Relaxed structures: Pnma CoB(210) on Fm-3m Ac(100)

1 cell of CoB(210) on 2 of Ac(100), with [001] along [011]; the film is strained by +3.1% and +0.8% in the plane and −1.1% along its normal. The learned potential PET-MAD placed the film on the substrate, for up to three pairs of terminations. DFT then relaxed up to 6 Å on each side of the interface, with the rest of the substrate held and the rest of the film rigid, and the same atoms of each slab alone.

The interface (10 Ac, 24 B and 24 Co atoms), relaxed in r2SCAN+rVV10:
58
Lattice="4.0002 0 0 0 8.0005 0 0 0 38.4" pbc="T T F"
Ac 3.998 0.007 7.52
Ac 3.998 4.007 7.52
Ac 2.001 2.006 10.126
Ac 2.001 6.006 10.126
Ac 0 0 12.81
Ac 0 4 12.81
Ac 2.087 2.053 15.456
Ac 1.906 6.055 15.457
Ac 0.402 0.142 18.595
Ac 3.544 4.138 18.597
B 2.426 1.858 20.679
B 1.49 5.858 20.68
Co 1.484 3.738 20.861
Co 2.432 7.739 20.862
Co 0.45 1.434 21.235
Co 3.466 5.434 21.234
B 3.442 3.24 21.324
B 0.474 7.241 21.324
B 1.446 0.2 22.599
B 2.469 4.201 22.599
Co 2.433 2.078 22.768
Co 1.483 6.078 22.767
Co 0.434 3.73 23.158
Co 3.482 7.73 23.158
B 0.46 1.592 23.321
B 3.455 5.592 23.321
B 1.448 2.555 24.536
B 2.467 6.555 24.535
Co 1.479 0.416 24.695
Co 2.437 4.416 24.695
Co 3.474 2.078 25.083
Co 0.441 6.078 25.082
B 0.46 3.953 25.237
B 3.457 7.954 25.237
B 2.463 0.914 26.459
B 1.453 4.915 26.459
Co 1.476 2.79 26.614
Co 2.44 6.79 26.613
Co 0.449 0.418 27.026
Co 3.466 4.419 27.027
B 3.445 2.294 27.158
B 0.47 6.294 27.158
B 2.461 3.214 28.41
B 1.452 7.214 28.41
Co 2.427 1.107 28.512
Co 1.486 5.108 28.513
Co 0.447 2.711 28.92
Co 3.467 6.71 28.921
B 0.487 0.613 29.092
B 3.427 4.612 29.094
Co 2.441 3.358 30.432
Co 1.475 7.359 30.431
B 1.465 1.495 30.499
B 2.449 5.496 30.495
Co 3.506 0.979 30.733
Co 0.408 4.979 30.734
B 0.409 2.913 30.948
B 3.502 6.916 30.949

The strained slab of Pnma CoB(210) alone (24 B and 24 Co atoms), relaxed in r2SCAN+rVV10:
48
Lattice="4.0002 0 0 0 8.0005 0 0 0 24" pbc="T T F"
B 2.408 1.92 6.921
B 1.487 5.92 6.92
Co 1.502 3.836 7.104
Co 2.394 7.836 7.104
Co 0.435 1.48 7.408
B 3.457 3.337 7.384
Co 3.461 5.481 7.408
B 0.439 7.337 7.384
B 1.431 0.235 8.762
B 2.465 4.235 8.762
Co 2.418 2.128 8.928
Co 1.478 6.129 8.927
Co 0.406 3.757 9.31
Co 3.49 7.757 9.31
B 0.44 1.641 9.455
B 3.456 5.641 9.454
B 1.432 2.592 10.694
B 2.464 6.592 10.694
Co 1.466 0.454 10.837
Co 2.43 4.454 10.837
Co 3.464 2.115 11.236
Co 0.431 6.114 11.235
B 0.45 3.99 11.39
B 3.447 7.991 11.39
B 2.453 0.951 12.612
B 1.443 4.952 12.611
Co 1.466 2.826 12.766
Co 2.43 6.827 12.765
Co 0.439 0.455 13.179
Co 3.457 4.455 13.18
B 3.435 2.331 13.311
B 0.46 6.331 13.31
B 2.451 3.251 14.563
B 1.442 7.25 14.563
Co 2.418 1.144 14.664
Co 1.476 5.145 14.666
Co 0.437 2.748 15.073
Co 3.458 6.747 15.074
B 0.477 0.65 15.245
B 3.418 4.649 15.247
Co 2.431 3.395 16.585
B 2.439 5.532 16.648
Co 1.465 7.396 16.584
B 1.455 1.532 16.651
Co 3.497 1.016 16.886
Co 0.398 5.016 16.887
B 0.4 2.949 17.1
B 3.492 6.953 17.102
